Relaxed structures from a DFT study of Mg on Ga's site next to a vacancy of N in GaN (P63mc)

They can include metastable forms and reference structures, such as a clean host or a free molecule. Learned potentials proposed many of the starting structures, and made any amorphous part.

A periodic cell (Ga77MgN77), relaxed in r2SCAN:
155
Lattice="11.1433 -2.7573 5.1844 -1.5919 -8.2718 10.3687 6.3676 -5.5145 -10.3687" pbc="T T T"
N 7.942 -6.412 -8.416
Ga 6.365 -7.354 -7.778
N 6.365 -7.353 -5.826
N 9.541 -7.35 -5.824
N 12.71 -7.352 -5.822
N 4.783 -4.591 -5.822
Ga 6.368 -9.193 -5.183
Ga 4.777 -6.438 -5.182
Ga 7.952 -6.437 -5.183
Ga 11.133 -6.433 -5.184
N 6.371 -9.187 -3.235
N 9.554 -9.188 -3.232
N 12.739 -9.188 -3.234
N 15.931 -9.168 -3.232
N 4.776 -6.434 -3.231
N 7.963 -6.43 -3.233
N 11.152 -6.432 -3.231
N 3.185 -3.68 -3.233
N 6.367 -3.676 -3.219
Ga 4.773 -10.096 -2.578
Ga 7.959 -10.11 -2.593
Ga 11.145 -10.108 -2.594
Ga 14.329 -10.101 -2.593
Ga 6.37 -7.353 -2.589
Ga 9.555 -7.352 -2.592
Ga 12.744 -7.354 -2.593
Ga 15.949 -7.335 -2.583
Ga 4.773 -4.598 -2.585
Ga 7.962 -4.595 -2.585
N 6.439 -12.909 -0.65
N 7.963 -10.109 -0.639
N 11.147 -10.107 -0.64
N 14.33 -10.105 -0.641
N 4.774 -10.027 -0.649
N 9.555 -7.35 -0.639
N 12.74 -7.35 -0.641
N 3.172 -7.335 -0.637
N 6.38 -7.337 -0.637
N 4.778 -4.599 -0.635
N 7.963 -4.591 -0.636
N 11.143 -4.594 -0.641
N 3.193 -1.856 -0.637
Mg 4.774 -11.949 -0.089
Ga 7.964 -11.958 -0.015
Ga 11.151 -11.946 0
Ga 14.329 -11.947 0
Ga 3.187 -9.182 -0.015
Ga 6.361 -9.184 -0.015
Ga 9.551 -9.191 -0.004
Ga 12.736 -9.189 0
Ga 4.776 -6.438 -0.003
Ga 7.965 -6.429 0.001
Ga 11.145 -6.432 0
Ga 14.325 -6.429 0.001
Ga 3.185 -3.683 0.001
Ga 6.368 -3.676 0.002
Ga 1.601 -0.919 -0.014
N 14.318 -11.944 1.949
N 9.541 -14.703 1.952
N 7.929 -11.946 1.952
N 11.13 -11.947 1.954
N 3.193 -9.215 1.952
N 6.354 -9.217 1.952
N 9.546 -9.193 1.951
N 12.731 -9.19 1.952
N 1.592 -6.441 1.956
N 4.773 -6.438 1.953
N 7.952 -6.445 1.955
N 11.141 -6.436 1.952
N 3.178 -3.672 1.955
N 6.363 -3.678 1.956
N 9.546 -3.685 1.95
Ga 6.335 -12.851 2.601
Ga 9.539 -12.869 2.592
Ga 12.729 -12.867 2.592
Ga 4.773 -10.145 2.602
Ga 7.959 -10.11 2.591
Ga 11.14 -10.109 2.592
Ga 14.323 -10.109 2.595
Ga 3.187 -7.36 2.592
Ga 6.359 -7.362 2.593
Ga 9.55 -7.354 2.592
Ga 12.733 -7.352 2.593
Ga 1.591 -4.598 2.593
Ga 4.772 -4.596 2.592
Ga 7.955 -4.601 2.595
Ga 11.141 -4.595 2.593
Ga 3.177 -1.831 2.593
Ga 6.361 -1.837 2.593
N 14.251 -15.666 4.535
N 6.356 -12.862 4.546
N 9.542 -12.865 4.545
N 12.729 -12.865 4.546
N 1.591 -10.11 4.543
N 4.773 -10.122 4.547
N 7.957 -10.109 4.544
N 11.139 -10.109 4.545
N 3.184 -7.358 4.543
N 6.361 -7.363 4.545
N 9.549 -7.356 4.546
N 12.731 -7.35 4.546
N 1.591 -4.597 4.544
N 4.771 -4.598 4.545
N 7.946 -4.615 4.548
N 11.14 -4.597 4.547
Ga 12.727 -14.715 5.17
Ga 4.773 -11.949 5.208
Ga 7.959 -11.943 5.185
Ga 11.141 -11.948 5.181
Ga 3.177 -9.191 5.186
Ga 6.369 -9.194 5.186
Ga 9.55 -9.191 5.185
Ga 12.728 -9.186 5.185
Ga 1.591 -6.435 5.185
Ga 4.773 -6.435 5.184
Ga 7.955 -6.442 5.184
Ga 11.139 -6.43 5.182
Ga 3.181 -3.677 5.183
Ga 6.364 -3.677 5.179
Ga 9.537 -3.675 5.17
N 12.761 -14.703 7.137
N 7.958 -11.947 7.137
N 11.143 -11.948 7.136
N 3.184 -9.192 7.137
N 6.367 -9.19 7.138
N 9.551 -9.191 7.138
N 1.598 -6.432 7.132
N 4.779 -6.432 7.136
N 7.965 -6.427 7.139
N 11.142 -6.433 7.138
Ga 9.551 -12.866 7.777
Ga 12.732 -12.866 7.775
Ga 1.59 -10.112 7.78
Ga 4.775 -10.107 7.784
Ga 7.961 -10.108 7.782
Ga 11.141 -10.11 7.781
Ga 0.011 -7.36 7.791
Ga 3.186 -7.35 7.779
Ga 9.552 -7.354 7.781
Ga 6.37 -7.348 7.777
N 4.778 -10.11 9.733
N 7.962 -10.107 9.733
N 11.141 -10.109 9.733
N 3.205 -7.352 9.731
N 6.374 -7.351 9.728
N 9.553 -7.354 9.733
Ga 7.961 -11.946 10.372
Ga 11.141 -11.948 10.371
Ga 3.183 -9.191 10.365
Ga 6.368 -9.189 10.37
Ga 9.551 -9.19 10.388
N 11.143 -11.955 12.318
N 6.357 -9.188 12.318
N 9.549 -9.192 12.343
Ga 7.943 -10.118 12.976
